Relaxed point defects in In6TeSb3Zr10Pt6Ni4 (P1)

Each is one defect in a periodic cell, named by the atoms that it adds and removes. Nearby atoms may have rearranged, and its site needn't be the most stable one. Unless it was free, the lattice is the bulk crystal's, which may come from another functional.

One In vacancy (In11Ni8Pt12Sb6Te2Zr20, net moment 0.8 μB), relaxed in r2SCAN:
59
Lattice="-9.8908 -0.0013 6.2872 -9.8953 -0.0017 -6.2945 -0.0166 -9.9945 6.2905" pbc="T T T"
In -10.827 -2.994 -3.062
Te -6.984 -1.134 -3.094
Pt -14.84 -0.005 -1.565
Pt -12.858 -4.008 -1.507
Ni -8.837 -2.001 -1.528
Pt -4.907 -0.002 -1.527
Sb -11.905 -6.069 0.047
Sb -7.92 -3.901 0.034
Zr -10.873 -2.912 0.033
Zr -16.811 -1.002 0.036
In -9.867 -0.012 -0.016
Zr -8.941 -7.077 0.069
Zr -14.842 -4.987 0.143
Zr -4.962 -4.985 0.15
In -13.92 -2.033 0.086
Zr -6.844 -1.032 0.061
Ni -13.788 -6.96 1.645
Pt -9.917 -4.992 1.61
Ni -15.906 -2.983 1.626
Pt -11.887 -0.965 1.634
Pt -1.996 -0.984 1.616
Pt -7.94 -9.038 1.661
Ni -6.044 -3.038 1.667
Sb -12.887 -8.874 3.164
Zr -15.817 -7.882 3.206
Zr -5.913 -7.939 3.212
Zr -1.981 -5.996 3.182
Zr -11.899 -5.939 3.235
In -14.875 -4.959 3.167
In -4.942 -5.022 3.158
Zr -17.828 -4.032 3.174
Zr -7.928 -4.039 3.183
In -10.803 -2.915 3.232
Zr -3.953 -2.113 3.171
Zr -13.866 -2.031 3.166
Te -6.958 -1.116 3.194
Zr -10.008 -9.994 3.253
In -8.999 -7.047 3.258
Ni -10.989 -7.993 4.765
Ni -1.074 -7.984 4.775
Pt -16.846 -5.967 4.822
Pt -6.939 -5.997 4.797
Pt -12.847 -3.984 4.802
Ni -8.828 -2.013 4.784
Zr -12.891 -9.003 6.303
Zr -2.967 -8.956 6.312
Zr -8.929 -7.099 6.342
Sb -7.877 -3.925 6.329
Zr -10.812 -2.93 6.299
In -15.784 -7.961 6.398
In -5.863 -7.948 6.421
Sb -11.914 -6.093 6.36
Pt -7.892 -9.029 7.93
Ni -13.806 -7.002 7.912
Pt -9.888 -5.005 7.866
Zr -9.924 -9.961 9.546
Sb -12.827 -8.89 9.453
In -8.972 -7.036 9.544
In -9.913 -9.991 12.538
